Relaxed structures from a DFT study of H on Se's site in free-standing monolayer 1T-PtSe2

They can include metastable forms and reference structures, such as a clean host or a free molecule. Learned potentials proposed many of the starting structures, and made any amorphous part.

A slab (HPt25Se49, charge +2, net moment 1 μB), relaxed in r2SCAN+rVV10:
75
Lattice="18.4222 0 0 -9.2111 15.9541 0 0 0 19" pbc="T T F"
Se 1.931 1.015 8.029
Se 16.584 1.097 8.133
Se -0.024 4.236 8.135
Se 5.569 1.066 8.18
Se 9.224 1.08 8.238
Se 12.899 1.074 8.214
Se 14.739 4.255 8.244
Se -1.848 7.438 8.216
Se 1.833 7.422 8.234
Se -3.691 10.618 8.238
Se 0.004 10.626 8.241
Se -5.506 13.792 8.179
Se -1.825 13.818 8.229
Se 1.853 13.829 8.24
Se 5.542 13.848 8.232
Se 3.599 4.211 8.267
Se 7.343 4.28 8.275
Se 11.037 4.277 8.26
Se 5.477 7.442 8.315
Se 12.87 7.45 8.26
Se 9.164 7.475 8.313
Se 3.686 10.635 8.26
Se 11.02 10.648 8.274
Se 7.347 10.682 8.315
Se 9.206 13.922 8.262
Pt 16.575 3.194 9.449
Pt 7.387 -0.002 9.546
Pt 14.769 0.032 9.521
Pt 0.082 0.168 9.458
Pt 1.743 3.041 9.458
Pt 5.487 3.177 9.548
Pt 12.905 3.206 9.548
Pt -0.012 6.341 9.524
Pt 14.731 6.366 9.549
Pt -3.674 12.75 9.546
Pt -7.376 12.808 9.547
Pt -5.491 15.935 9.46
Pt 11.071 0.006 9.559
Pt 9.201 3.2 9.584
Pt 3.627 6.316 9.597
Pt 7.328 6.388 9.639
Pt 11.031 6.396 9.602
Pt 1.845 9.55 9.568
Pt -1.838 9.556 9.56
Pt 5.507 9.584 9.631
Pt 9.186 9.608 9.64
Pt 12.884 9.579 9.585
Pt 0.017 12.755 9.566
Pt 3.707 12.773 9.567
Pt 7.398 12.848 9.597
H 0.433 1.849 10.184
Se 3.614 2.07 10.818
Se -7.354 14.982 10.817
Se 7.343 2.127 10.874
Se 11.075 2.139 10.878
Se 14.801 2.142 10.853
Se 1.749 5.159 10.863
Se -1.823 5.257 10.855
Se 5.482 5.273 10.934
Se 9.196 5.321 10.932
Se 12.892 5.32 10.902
Se -3.683 8.485 10.879
Se 0.002 8.458 10.879
Se 3.662 8.458 10.92
Se 11.045 8.523 10.932
Se -5.539 11.724 10.874
Se -1.832 11.685 10.887
Se 1.868 11.686 10.895
Se 5.56 11.745 10.92
Se 9.228 11.764 10.933
Se -3.682 14.89 10.852
Se 0.019 14.891 10.887
Se 3.732 14.915 10.877
Se 7.462 15.052 10.86
Se 7.351 8.52 10.971

A slab (HPt25Se49, charge +1), relaxed in r2SCAN+rVV10:
75
Lattice="18.4222 0 0 -9.2111 15.9541 0 0 0 19" pbc="T T F"
Se 16.573 1.044 8.119
Se 1.828 1.072 8.143
Se 0.013 4.268 8.122
Se 5.515 1.067 8.206
Se 9.206 1.066 8.222
Se 12.892 1.061 8.19
Se 3.651 4.237 8.235
Se 7.358 4.248 8.233
Se 11.06 4.249 8.232
Se 14.772 4.237 8.194
Se -1.842 7.45 8.192
Se 5.528 7.438 8.221
Se 9.218 7.442 8.236
Se 12.906 7.444 8.233
Se 1.846 7.452 8.185
Se -3.688 10.641 8.223
Se -0.002 10.641 8.216
Se 3.684 10.636 8.211
Se 7.377 10.639 8.219
Se 11.054 10.65 8.233
Se -5.535 13.837 8.206
Se -1.849 13.831 8.224
Se 1.837 13.826 8.216
Se 5.522 13.82 8.183
Se 9.209 13.869 8.234
Pt 3.661 0.015 9.513
Pt 7.357 0.007 9.541
Pt 11.055 0.003 9.534
Pt 14.745 0.001 9.49
Pt 18.399 0.036 9.454
Pt -1.734 3.126 9.488
Pt 1.802 3.195 9.453
Pt 5.491 3.194 9.539
Pt 12.935 3.182 9.527
Pt -3.656 6.352 9.529
Pt 0.003 6.375 9.492
Pt 3.676 6.366 9.522
Pt -1.844 9.57 9.535
Pt 1.841 9.57 9.531
Pt 5.526 9.574 9.541
Pt -3.696 12.772 9.542
Pt -0.005 12.766 9.543
Pt 3.686 12.765 9.53
Pt 7.378 12.78 9.52
Pt 11.032 12.795 9.538
Pt 9.212 3.188 9.555
Pt 7.369 6.378 9.555
Pt 11.066 6.375 9.56
Pt -5.523 9.576 9.556
Pt 9.215 9.577 9.555
H -0.531 2.413 10.368
Se 14.812 2.116 10.823
Se -1.795 5.258 10.824
Se 1.805 5.273 10.829
Se 0 8.488 10.846
Se 3.683 8.489 10.844
Se 5.544 11.713 10.844
Se 3.702 14.901 10.844
Se 7.389 14.947 10.829
Se 3.595 2.128 10.85
Se 7.341 2.138 10.86
Se 11.077 2.133 10.856
Se 5.513 5.318 10.877
Se 9.215 5.318 10.88
Se 12.925 5.301 10.863
Se -3.678 8.487 10.857
Se 7.371 8.509 10.872
Se 11.056 8.508 10.881
Se -5.551 11.722 10.861
Se -1.853 11.7 10.865
Se 1.846 11.698 10.86
Se 9.204 11.714 10.876
Se -3.713 14.908 10.857
Se -0.004 14.9 10.863
Se -7.414 14.97 10.85

A slab (HPt25Se49, charge +1), relaxed in r2SCAN+rVV10:
75
Lattice="18.4222 0 0 -9.2111 15.9541 0 0 0 19" pbc="T T F"
Se 1.866 1.072 8.124
Se 16.566 1.071 8.123
Se 0.005 4.242 8.144
Se 5.539 1.069 8.184
Se 9.215 1.069 8.207
Se 12.893 1.068 8.182
Se 3.655 4.239 8.236
Se 14.777 4.24 8.231
Se 7.366 4.264 8.217
Se 11.065 4.265 8.215
Se -1.833 7.439 8.204
Se 1.843 7.438 8.206
Se 5.519 7.445 8.232
Se 12.912 7.446 8.23
Se 9.215 7.459 8.233
Se -3.678 10.637 8.22
Se 0.005 10.634 8.221
Se 3.688 10.637 8.221
Se 7.371 10.653 8.232
Se 11.06 10.654 8.232
Se -5.518 13.832 8.193
Se -1.835 13.829 8.214
Se 1.845 13.828 8.214
Se 5.528 13.831 8.192
Se 9.216 13.874 8.199
Pt 3.686 0.011 9.493
Pt 7.371 0.006 9.528
Pt 11.06 0.006 9.527
Pt 14.746 0.011 9.492
Pt 0.004 0.132 9.495
Pt -1.822 3.158 9.451
Pt 1.83 3.159 9.454
Pt 5.513 3.197 9.521
Pt 9.216 3.196 9.537
Pt 12.919 3.197 9.517
Pt -3.664 6.355 9.535
Pt 0.005 6.36 9.512
Pt 3.674 6.355 9.538
Pt 11.062 6.389 9.55
Pt -1.836 9.565 9.538
Pt 1.846 9.565 9.539
Pt -7.376 12.808 9.53
Pt -3.683 12.769 9.534
Pt 0.005 12.764 9.54
Pt 3.692 12.769 9.533
Pt 7.385 12.808 9.53
Pt 7.369 6.389 9.551
Pt -5.519 9.581 9.553
Pt 5.528 9.581 9.554
Pt 9.216 9.593 9.557
H 0.008 1.527 10.378
Se 3.632 2.124 10.829
Se 7.356 2.142 10.841
Se 11.077 2.142 10.839
Se 14.799 2.124 10.826
Se -1.794 5.245 10.846
Se 1.802 5.245 10.848
Se -3.696 14.906 10.845
Se 3.705 14.907 10.844
Se -7.39 14.966 10.827
Se 7.399 14.966 10.826
Se 5.524 5.312 10.874
Se 9.216 5.326 10.867
Se 12.908 5.312 10.871
Se -3.674 8.484 10.857
Se 0.004 8.481 10.855
Se 3.683 8.485 10.858
Se 7.374 8.517 10.877
Se 11.058 8.517 10.876
Se -5.537 11.722 10.855
Se -1.842 11.696 10.861
Se 1.852 11.696 10.861
Se 5.546 11.722 10.856
Se 9.216 11.738 10.863
Se 0.005 14.901 10.856

A slab (HPt25Se49, net moment 1 μB), relaxed in r2SCAN+rVV10:
75
Lattice="18.4222 0 0 -9.2111 15.9541 0 0 0 19" pbc="T T F"
Se 14.696 4.276 8.14
Se 1.835 1.065 8.151
Se 5.529 1.065 8.173
Se 9.213 1.069 8.191
Se 12.895 1.065 8.183
Se 16.59 1.071 8.175
Se -0.002 4.226 8.182
Se 3.726 4.271 8.159
Se 7.371 4.262 8.196
Se 11.044 4.259 8.199
Se -1.844 7.44 8.184
Se 1.84 7.434 8.184
Se 5.529 7.455 8.205
Se 9.207 7.454 8.211
Se 12.889 7.455 8.202
Se -3.688 10.631 8.194
Se 0.002 10.63 8.19
Se 3.689 10.633 8.199
Se 7.367 10.64 8.211
Se 11.048 10.642 8.205
Se -5.528 13.823 8.177
Se -1.84 13.823 8.186
Se 1.846 13.824 8.19
Se 5.533 13.832 8.188
Se 9.215 13.821 8.192
Pt 0.009 0.014 9.448
Pt 1.842 3.171 9.445
Pt 3.681 0.004 9.485
Pt 7.367 0 9.506
Pt 11.055 0.001 9.511
Pt 14.743 0.01 9.501
Pt -1.808 3.162 9.529
Pt 5.515 3.191 9.503
Pt 9.209 3.191 9.524
Pt 12.901 3.191 9.507
Pt -0.005 6.363 9.499
Pt 3.677 6.359 9.507
Pt 7.365 6.383 9.531
Pt 11.053 6.384 9.528
Pt 14.741 6.371 9.509
Pt -5.527 9.577 9.529
Pt -1.842 9.566 9.512
Pt 1.842 9.562 9.513
Pt 5.524 9.577 9.537
Pt 9.21 9.581 9.537
Pt -7.377 12.783 9.514
Pt -3.686 12.764 9.509
Pt 0.002 12.76 9.512
Pt 3.689 12.766 9.515
Pt 7.383 12.787 9.518
H -0.7 2.517 10.465
Se 3.642 2.122 10.81
Se 7.35 2.124 10.835
Se 11.058 2.124 10.84
Se 14.748 2.131 10.826
Se -1.84 5.295 10.822
Se 1.821 5.261 10.814
Se 5.519 5.308 10.845
Se 12.902 5.312 10.834
Se -3.68 8.504 10.841
Se -0.001 8.493 10.831
Se 3.677 8.489 10.839
Se -5.535 11.721 10.838
Se -1.844 11.699 10.834
Se 1.846 11.695 10.835
Se 5.539 11.718 10.843
Se -7.384 14.946 10.821
Se -3.691 14.896 10.825
Se -0.002 14.891 10.833
Se 3.69 14.897 10.833
Se 7.397 14.948 10.829
Se 9.209 5.316 10.851
Se 7.369 8.51 10.86
Se 11.054 8.512 10.856
Se 9.214 11.716 10.858

A slab (HPt25Se49, charge +1), relaxed in HSE06:
75
Lattice="18.4601 0 0 -9.23 15.9869 0 0 0 19" pbc="T T F"
Se 1.865 1.071 8.153
Se 5.548 1.068 8.207
Se 9.23 1.067 8.229
Se 12.912 1.068 8.207
Se 16.595 1.071 8.153
Se -0.001 4.247 8.171
Se 7.378 4.269 8.231
Se 11.081 4.269 8.231
Se -1.843 7.451 8.228
Se 1.842 7.451 8.227
Se 5.525 7.457 8.243
Se 9.23 7.471 8.242
Se 12.934 7.457 8.243
Se -3.689 10.657 8.239
Se 0 10.654 8.244
Se 3.688 10.658 8.24
Se 7.379 10.671 8.244
Se 11.08 10.671 8.244
Se -5.533 13.859 8.216
Se -1.843 13.855 8.238
Se 1.842 13.855 8.238
Se 5.532 13.86 8.216
Se 9.23 13.885 8.204
Se 3.661 4.244 8.254
Se 14.798 4.244 8.254
Pt 3.69 0.008 9.496
Pt 7.382 0.003 9.53
Pt 11.077 0.003 9.53
Pt 14.769 0.008 9.497
Pt 0 0.106 9.496
Pt 1.842 3.168 9.457
Pt 5.527 3.202 9.518
Pt 9.23 3.2 9.533
Pt 12.932 3.202 9.518
Pt 16.617 3.168 9.457
Pt 0 6.37 9.514
Pt 3.681 6.37 9.534
Pt 7.381 6.401 9.54
Pt 11.078 6.401 9.54
Pt 14.778 6.37 9.534
Pt -5.535 9.597 9.545
Pt -1.846 9.582 9.538
Pt 1.845 9.582 9.538
Pt 5.535 9.597 9.545
Pt 9.23 9.609 9.544
Pt -7.394 12.826 9.523
Pt -3.695 12.792 9.533
Pt 0 12.787 9.542
Pt 3.694 12.792 9.533
Pt 7.393 12.826 9.523
H 0.001 1.481 10.382
Se 3.642 2.13 10.805
Se 7.368 2.146 10.818
Se 11.091 2.146 10.818
Se 14.817 2.13 10.805
Se -1.809 5.258 10.825
Se 1.808 5.258 10.824
Se 5.537 5.324 10.847
Se 9.23 5.337 10.838
Se 12.922 5.325 10.847
Se -3.689 8.499 10.832
Se 0 8.497 10.833
Se 3.688 8.499 10.832
Se 7.386 8.532 10.844
Se 11.073 8.532 10.844
Se -5.552 11.739 10.83
Se -1.851 11.716 10.84
Se 1.851 11.716 10.84
Se 5.551 11.739 10.83
Se 9.23 11.755 10.83
Se -3.707 14.933 10.825
Se 0 14.928 10.837
Se 3.706 14.933 10.825
Se -7.409 14.983 10.803
Se 7.408 14.983 10.803

A slab (HPt25Se49, net moment 1 μB), relaxed in HSE06:
75
Lattice="18.4601 0 0 -9.23 15.9869 0 0 0 19" pbc="T T F"
Se 3.802 4.32 8.135
Se 1.826 1.059 8.201
Se 5.538 1.063 8.206
Se 9.232 1.067 8.224
Se 12.919 1.06 8.225
Se 16.609 1.057 8.22
Se -0.007 4.218 8.242
Se 7.404 4.273 8.217
Se 11.074 4.268 8.23
Se 14.727 4.277 8.181
Se -1.845 7.449 8.228
Se 1.844 7.447 8.218
Se 5.554 7.481 8.226
Se 9.24 7.476 8.239
Se 12.924 7.471 8.242
Se 0 10.646 8.229
Se -3.694 10.651 8.236
Se 3.697 10.653 8.233
Se 7.393 10.673 8.247
Se 11.074 10.673 8.249
Se -5.544 13.849 8.222
Se -1.848 13.846 8.225
Se 1.847 13.846 8.228
Se 5.542 13.852 8.231
Se 9.229 13.886 8.269
Pt 3.687 0.008 9.505
Pt 7.381 -0.001 9.517
Pt 14.763 0.001 9.528
Pt 18.453 0.001 9.483
Pt 1.855 3.182 9.466
Pt 5.544 3.203 9.499
Pt 9.232 3.196 9.531
Pt 12.922 3.192 9.525
Pt 0.002 6.369 9.52
Pt 3.703 6.383 9.504
Pt 7.391 6.399 9.529
Pt 11.082 6.396 9.539
Pt 14.775 6.378 9.529
Pt -5.536 9.597 9.549
Pt -1.844 9.58 9.532
Pt 1.847 9.578 9.526
Pt 5.541 9.598 9.545
Pt -7.394 12.81 9.543
Pt -3.694 12.789 9.53
Pt -0.001 12.782 9.528
Pt 3.692 12.786 9.534
Pt 7.394 12.807 9.545
Pt 1.843 15.982 9.527
Pt 16.626 3.159 9.552
Pt 9.234 9.6 9.551
H -0.736 2.523 10.495
Se 3.672 2.144 10.786
Se 7.372 2.127 10.822
Se 11.075 2.122 10.835
Se 14.76 2.125 10.833
Se -1.84 5.297 10.82
Se 1.856 5.277 10.786
Se 5.544 5.323 10.815
Se 9.232 5.326 10.834
Se 12.927 5.317 10.828
Se -3.689 8.518 10.838
Se 0.004 8.508 10.826
Se 3.693 8.51 10.826
Se 7.389 8.525 10.845
Se 11.078 8.526 10.85
Se -5.549 11.744 10.836
Se -1.849 11.72 10.831
Se 1.847 11.714 10.829
Se 5.549 11.739 10.838
Se -3.697 14.929 10.82
Se -0.007 14.918 10.826
Se 3.687 14.92 10.834
Se -7.399 14.984 10.831
Se 7.396 14.97 10.844
Se 9.231 11.734 10.865

A slab (HPt25Se49, charge -1), relaxed in r2SCAN+rVV10:
75
Lattice="18.4222 0 0 -9.2111 15.9541 0 0 0 19" pbc="T T F"
Se 3.751 4.302 8.142
Se 14.671 4.301 8.143
Se 9.21 13.708 8.121
Se 1.794 1.073 8.22
Se 5.504 1.07 8.204
Se 9.21 1.073 8.213
Se 12.917 1.07 8.204
Se 16.626 1.073 8.22
Se 7.384 4.243 8.228
Se 11.037 4.243 8.228
Se -0.001 4.255 8.161
Se 5.54 7.439 8.202
Se 9.21 7.426 8.223
Se 12.881 7.439 8.202
Se -1.853 7.455 8.169
Se 1.851 7.455 8.169
Se -3.699 10.635 8.194
Se -0.001 10.646 8.178
Se 3.697 10.635 8.194
Se 7.368 10.612 8.204
Se 11.053 10.612 8.204
Se -5.539 13.822 8.195
Se -1.849 13.836 8.189
Se 1.848 13.836 8.188
Se 5.537 13.823 8.195
Pt 3.657 0.001 9.518
Pt 7.357 0.005 9.521
Pt 11.064 0.005 9.521
Pt 14.764 0.001 9.518
Pt -1.807 3.22 9.451
Pt 1.805 3.22 9.451
Pt 5.489 3.191 9.529
Pt 12.932 3.191 9.529
Pt -3.676 6.377 9.508
Pt -0.001 6.389 9.477
Pt 3.675 6.377 9.508
Pt 7.364 6.369 9.546
Pt 11.057 6.369 9.546
Pt -1.843 9.577 9.503
Pt 1.842 9.577 9.503
Pt 5.525 9.566 9.53
Pt 9.21 9.559 9.534
Pt 12.896 9.566 9.531
Pt 7.369 12.747 9.517
Pt 11.051 12.747 9.517
Pt -3.69 12.767 9.515
Pt -0.001 12.771 9.507
Pt 3.689 12.767 9.514
Pt 9.21 3.18 9.563
Pt 9.21 15.946 9.554
H 0 1.242 10.489
Se 3.603 2.137 10.827
Se 14.818 2.137 10.827
Se -1.813 5.298 10.8
Se 1.812 5.298 10.8
Se -3.663 8.499 10.843
Se -0.001 8.516 10.821
Se 3.662 8.499 10.842
Se -1.84 11.703 10.831
Se 1.838 11.703 10.831
Se 9.21 11.693 10.842
Se -7.378 14.87 10.838
Se -3.697 14.892 10.839
Se -0.001 14.894 10.836
Se 3.695 14.892 10.839
Se 7.377 14.87 10.838
Se 7.342 2.118 10.864
Se 11.079 2.118 10.864
Se 5.501 5.314 10.854
Se 9.21 5.312 10.879
Se 12.919 5.314 10.854
Se 7.361 8.503 10.861
Se 11.06 8.503 10.861
Se -5.517 11.701 10.855
Se 5.516 11.701 10.854

A slab (HPt25Se49, charge -1, net moment 2 μB), relaxed in r2SCAN+rVV10:
75
Lattice="18.4222 0 0 -9.2111 15.9541 0 0 0 19" pbc="T T F"
Se 3.817 4.328 8.119
Se 14.606 4.327 8.119
Se 1.818 1.07 8.235
Se 5.522 1.068 8.207
Se 9.211 1.075 8.216
Se 12.9 1.068 8.207
Se 16.604 1.07 8.235
Se 0 4.214 8.21
Se 7.386 4.263 8.22
Se 11.037 4.263 8.22
Se -1.849 7.438 8.196
Se 1.849 7.438 8.196
Se 5.541 7.459 8.22
Se 9.211 7.452 8.231
Se 12.881 7.459 8.22
Se -3.695 10.632 8.215
Se 0 10.632 8.199
Se 3.695 10.632 8.215
Se 7.367 10.631 8.232
Se 11.055 10.631 8.232
Se -5.532 13.823 8.216
Se -1.845 13.828 8.203
Se 1.845 13.828 8.203
Se 5.532 13.823 8.215
Se 9.211 13.77 8.173
Pt 3.678 0.004 9.531
Pt 7.366 0.001 9.53
Pt 11.057 0.001 9.53
Pt 14.744 0.004 9.531
Pt 1.848 3.186 9.486
Pt 5.526 3.198 9.524
Pt 12.896 3.198 9.524
Pt 16.574 3.186 9.486
Pt 0 6.364 9.507
Pt 3.688 6.373 9.521
Pt 14.734 6.373 9.521
Pt -1.841 9.565 9.524
Pt 1.841 9.565 9.524
Pt -7.37 12.77 9.545
Pt -3.685 12.764 9.534
Pt 0 12.761 9.524
Pt 3.685 12.764 9.534
Pt 7.37 12.77 9.545
Pt 0 0.024 9.571
Pt 9.211 3.19 9.555
Pt 7.37 6.385 9.55
Pt 11.052 6.385 9.55
Pt -5.525 9.575 9.556
Pt 5.525 9.575 9.556
Pt 9.211 9.577 9.558
H 0.002 1.305 10.497
Se 3.655 2.145 10.827
Se 14.767 2.145 10.827
Se -1.832 5.279 10.815
Se 1.832 5.279 10.815
Se 0 8.499 10.841
Se 0 14.888 10.849
Se 7.353 2.118 10.869
Se 11.069 2.118 10.869
Se 5.522 5.316 10.86
Se 9.211 5.317 10.878
Se 12.901 5.316 10.86
Se -3.667 8.496 10.863
Se 3.667 8.496 10.863
Se 7.365 8.511 10.881
Se 11.057 8.511 10.881
Se -5.518 11.711 10.877
Se -1.837 11.695 10.85
Se 1.837 11.695 10.85
Se 5.518 11.711 10.877
Se 9.211 11.712 10.87
Se -7.368 14.899 10.861
Se -3.681 14.891 10.856
Se 3.681 14.891 10.856
Se 7.368 14.899 10.861

A slab (HPt25Se49, charge -1, net moment 2 μB), relaxed in HSE06:
75
Lattice="18.4601 0 0 -9.23 15.9869 0 0 0 19" pbc="T T F"
Se 3.834 4.343 8.14
Se 14.626 4.343 8.139
Se 5.532 1.071 8.235
Se 9.23 1.079 8.239
Se 12.927 1.071 8.235
Se 0 4.224 8.247
Se 7.404 4.274 8.241
Se 11.056 4.274 8.241
Se -1.854 7.456 8.222
Se 1.853 7.456 8.222
Se 5.555 7.478 8.241
Se 12.904 7.478 8.241
Se -3.703 10.656 8.24
Se 0 10.656 8.223
Se 3.702 10.656 8.24
Se 9.23 13.783 8.194
Se -5.544 13.853 8.244
Se -1.85 13.858 8.227
Se 1.849 13.858 8.227
Se 5.544 13.853 8.244
Se 1.818 1.072 8.278
Se 16.642 1.071 8.278
Se 9.23 7.47 8.251
Se 7.382 10.651 8.255
Se 11.078 10.651 8.255
Pt 3.687 0.005 9.542
Pt 7.381 0.003 9.533
Pt 11.078 0.003 9.533
Pt 14.773 0.005 9.542
Pt 1.864 3.202 9.496
Pt 5.545 3.208 9.525
Pt 12.915 3.208 9.525
Pt 16.596 3.202 9.496
Pt 0 6.381 9.514
Pt 3.701 6.394 9.521
Pt 7.387 6.401 9.55
Pt 11.073 6.401 9.55
Pt 14.758 6.394 9.521
Pt -1.845 9.587 9.527
Pt 1.845 9.587 9.527
Pt -7.384 12.79 9.55
Pt -3.692 12.791 9.538
Pt 0 12.789 9.526
Pt 3.691 12.791 9.538
Pt 7.383 12.79 9.55
Pt 0 0 9.582
Pt 9.23 3.198 9.556
Pt -5.536 9.595 9.558
Pt 5.536 9.595 9.558
Pt 9.23 9.597 9.559
H 0 1.256 10.517
Se 7.373 2.124 10.85
Se 11.087 2.124 10.849
Se 3.676 2.153 10.812
Se 14.784 2.153 10.811
Se -1.844 5.302 10.797
Se 1.844 5.302 10.798
Se 5.537 5.33 10.839
Se 12.923 5.33 10.839
Se -3.675 8.519 10.845
Se 0 8.523 10.824
Se 3.675 8.519 10.845
Se -1.84 11.721 10.831
Se 1.84 11.721 10.831
Se -7.378 14.918 10.85
Se -3.685 14.921 10.839
Se 0 14.92 10.83
Se 3.685 14.921 10.839
Se 7.378 14.918 10.85
Se 9.23 5.33 10.857
Se 7.381 8.529 10.861
Se 11.079 8.529 10.861
Se -5.525 11.732 10.86
Se 5.525 11.732 10.86
Se 9.23 11.733 10.852

A slab (HPt25Se49, charge -1), relaxed in HSE06:
75
Lattice="18.4601 0 0 -9.23 15.9869 0 0 0 19" pbc="T T F"
Se 3.816 4.336 8.144
Se 14.644 4.336 8.144
Se 5.528 1.071 8.234
Se 9.23 1.077 8.238
Se 12.932 1.071 8.235
Se 0 4.235 8.235
Se 7.403 4.269 8.242
Se 11.057 4.269 8.242
Se -1.854 7.46 8.215
Se 1.854 7.46 8.215
Se 5.556 7.473 8.236
Se 9.23 7.463 8.248
Se 12.905 7.473 8.237
Se 7.382 10.646 8.248
Se 11.078 10.647 8.249
Se -3.703 10.657 8.234
Se 0 10.659 8.218
Se 3.703 10.657 8.234
Se 9.23 13.766 8.18
Se -5.545 13.853 8.24
Se -1.851 13.86 8.224
Se 1.85 13.86 8.224
Se 5.545 13.853 8.24
Se 1.812 1.072 8.276
Se 16.649 1.072 8.276
Pt 3.681 0.004 9.539
Pt 7.379 0.003 9.531
Pt 11.081 0.003 9.531
Pt 14.779 0.004 9.54
Pt -1.854 3.211 9.488
Pt 1.854 3.211 9.487
Pt 5.536 3.206 9.526
Pt 12.924 3.206 9.526
Pt 0 6.387 9.507
Pt 3.699 6.395 9.517
Pt 7.386 6.396 9.548
Pt 11.074 6.396 9.548
Pt 14.761 6.395 9.518
Pt -1.845 9.59 9.521
Pt 1.845 9.59 9.522
Pt -3.693 12.791 9.533
Pt 0 12.791 9.522
Pt 3.693 12.791 9.534
Pt 7.383 12.784 9.543
Pt 11.077 12.784 9.543
Pt 9.23 3.195 9.557
Pt -5.537 9.593 9.551
Pt 5.536 9.593 9.552
Pt 9.23 9.592 9.553
Pt 9.23 15.975 9.578
H 0.002 1.234 10.517
Se 7.37 2.124 10.848
Se 11.089 2.124 10.848
Se 3.664 2.151 10.812
Se 14.797 2.151 10.812
Se -1.84 5.308 10.794
Se 1.84 5.309 10.794
Se 5.532 5.33 10.836
Se 12.928 5.33 10.837
Se -3.674 8.52 10.839
Se 0 8.526 10.818
Se 3.674 8.52 10.839
Se -1.84 11.722 10.826
Se 1.84 11.722 10.827
Se 9.23 11.728 10.844
Se -7.38 14.91 10.845
Se -3.688 14.92 10.836
Se 0 14.921 10.826
Se 3.688 14.921 10.836
Se 7.38 14.909 10.845
Se 9.23 5.329 10.856
Se 7.38 8.526 10.855
Se 11.08 8.527 10.855
Se -5.525 11.729 10.855
Se 5.525 11.729 10.855

A slab (HPt25Se49, charge -2, net moment 1 μB), relaxed in r2SCAN+rVV10:
75
Lattice="18.4222 0 0 -9.2111 15.9541 0 0 0 19" pbc="T T F"
Se 4.024 4.454 8.022
Se 14.598 4.323 8.2
Se 9.197 13.713 8.234
Se 1.785 1.074 8.324
Se 5.508 1.066 8.268
Se 9.207 1.075 8.293
Se 12.896 1.063 8.295
Se 16.596 1.058 8.32
Se -0.01 4.204 8.29
Se 7.398 4.256 8.283
Se 11.035 4.253 8.308
Se -1.862 7.436 8.268
Se 1.845 7.436 8.255
Se 9.217 7.445 8.308
Se 12.877 7.449 8.303
Se 5.547 7.457 8.278
Se -3.706 10.625 8.291
Se -0.01 10.628 8.264
Se 3.696 10.625 8.293
Se 7.365 10.621 8.313
Se 11.051 10.618 8.313
Se -5.547 13.812 8.289
Se -1.857 13.822 8.268
Se 1.838 13.822 8.272
Se 5.527 13.811 8.301
Pt 3.661 0.008 9.595
Pt 7.352 -0.001 9.593
Pt 1.781 3.166 9.592
Pt 5.523 3.202 9.565
Pt 9.211 3.182 9.64
Pt 12.896 3.188 9.615
Pt 16.571 3.186 9.561
Pt 0 6.36 9.569
Pt 3.694 6.377 9.563
Pt 7.367 6.376 9.613
Pt 11.051 6.375 9.634
Pt 14.733 6.368 9.603
Pt -1.847 9.561 9.596
Pt 1.835 9.558 9.589
Pt 5.522 9.568 9.635
Pt 9.207 9.566 9.638
Pt 12.892 9.567 9.638
Pt 7.358 12.749 9.631
Pt -3.695 12.761 9.605
Pt -0.009 12.757 9.592
Pt 3.676 12.755 9.612
Pt 11.045 12.755 9.624
Pt 1.837 15.949 9.607
Pt 5.526 15.947 9.618
Pt 9.193 15.95 9.647
H 0.004 1.275 10.553
Se 1.847 5.265 10.843
Se 7.336 2.106 10.944
Se 14.772 2.131 10.917
Se 3.636 2.17 10.853
Se -1.828 5.276 10.885
Se 5.511 5.309 10.901
Se 12.901 5.307 10.946
Se -3.665 8.491 10.944
Se -0.003 8.498 10.909
Se 3.649 8.487 10.94
Se -1.844 11.693 10.921
Se 1.825 11.689 10.92
Se -7.379 14.892 10.927
Se -3.692 14.892 10.92
Se -0.013 14.883 10.917
Se 3.667 14.879 10.938
Se 7.356 14.881 10.947
Se 11.078 2.094 10.969
Se 9.202 5.308 10.953
Se 7.355 8.499 10.953
Se 11.054 8.502 10.964
Se -5.519 11.708 10.959
Se 5.5 11.721 10.978
Se 9.203 11.699 10.954

A slab (HPt25Se49, charge -2, net moment 3 μB), relaxed in r2SCAN+rVV10:
75
Lattice="18.4222 0 0 -9.2111 15.9541 0 0 0 19" pbc="T T F"
Se 3.818 4.331 8.103
Se 14.603 4.331 8.11
Se 1.815 1.072 8.216
Se 5.519 1.073 8.185
Se 9.213 1.065 8.193
Se 12.905 1.075 8.191
Se 16.606 1.073 8.22
Se -0.002 4.211 8.194
Se 7.39 4.267 8.22
Se 11.036 4.267 8.224
Se -1.852 7.435 8.178
Se 1.85 7.436 8.175
Se 5.545 7.464 8.221
Se 9.213 7.456 8.242
Se 12.88 7.462 8.225
Se -3.682 10.641 8.194
Se 0.001 10.639 8.183
Se 3.684 10.642 8.194
Se 7.369 10.631 8.238
Se 11.055 10.631 8.239
Se -5.538 13.822 8.199
Se -1.841 13.823 8.186
Se 1.844 13.824 8.187
Se 5.539 13.824 8.202
Se 9.211 13.77 8.166
Pt 3.678 0.006 9.512
Pt 7.367 0.013 9.513
Pt 11.057 0.013 9.515
Pt 14.745 0.006 9.517
Pt 1.849 3.188 9.471
Pt 5.527 3.198 9.511
Pt 12.896 3.198 9.518
Pt 16.575 3.188 9.476
Pt 0 6.365 9.489
Pt 3.687 6.377 9.509
Pt 14.737 6.377 9.515
Pt -1.849 9.562 9.51
Pt 1.851 9.562 9.509
Pt -7.368 12.772 9.542
Pt -3.691 12.76 9.52
Pt 0.001 12.763 9.509
Pt 3.692 12.761 9.522
Pt 7.37 12.772 9.543
Pt 0.001 0.028 9.558
Pt 9.212 3.183 9.553
Pt 7.37 6.387 9.552
Pt 11.055 6.388 9.555
Pt -5.518 9.58 9.558
Pt 5.52 9.58 9.557
Pt 9.212 9.58 9.565
H 0.006 1.315 10.478
Se 3.655 2.143 10.811
Se 14.77 2.144 10.818
Se -1.826 5.28 10.805
Se 1.829 5.28 10.8
Se 0.001 8.499 10.819
Se -1.839 11.696 10.828
Se 1.841 11.695 10.83
Se -3.682 14.895 10.833
Se 0 14.894 10.826
Se 3.682 14.894 10.837
Se 7.346 2.126 10.867
Se 11.074 2.124 10.871
Se 5.518 5.315 10.855
Se 9.211 5.338 10.887
Se 12.904 5.315 10.862
Se -3.666 8.492 10.865
Se 3.668 8.489 10.863
Se 7.384 8.501 10.894
Se 11.039 8.502 10.897
Se -5.521 11.718 10.879
Se 5.523 11.716 10.88
Se 9.211 11.717 10.875
Se -7.366 14.907 10.85
Se 7.369 14.907 10.852
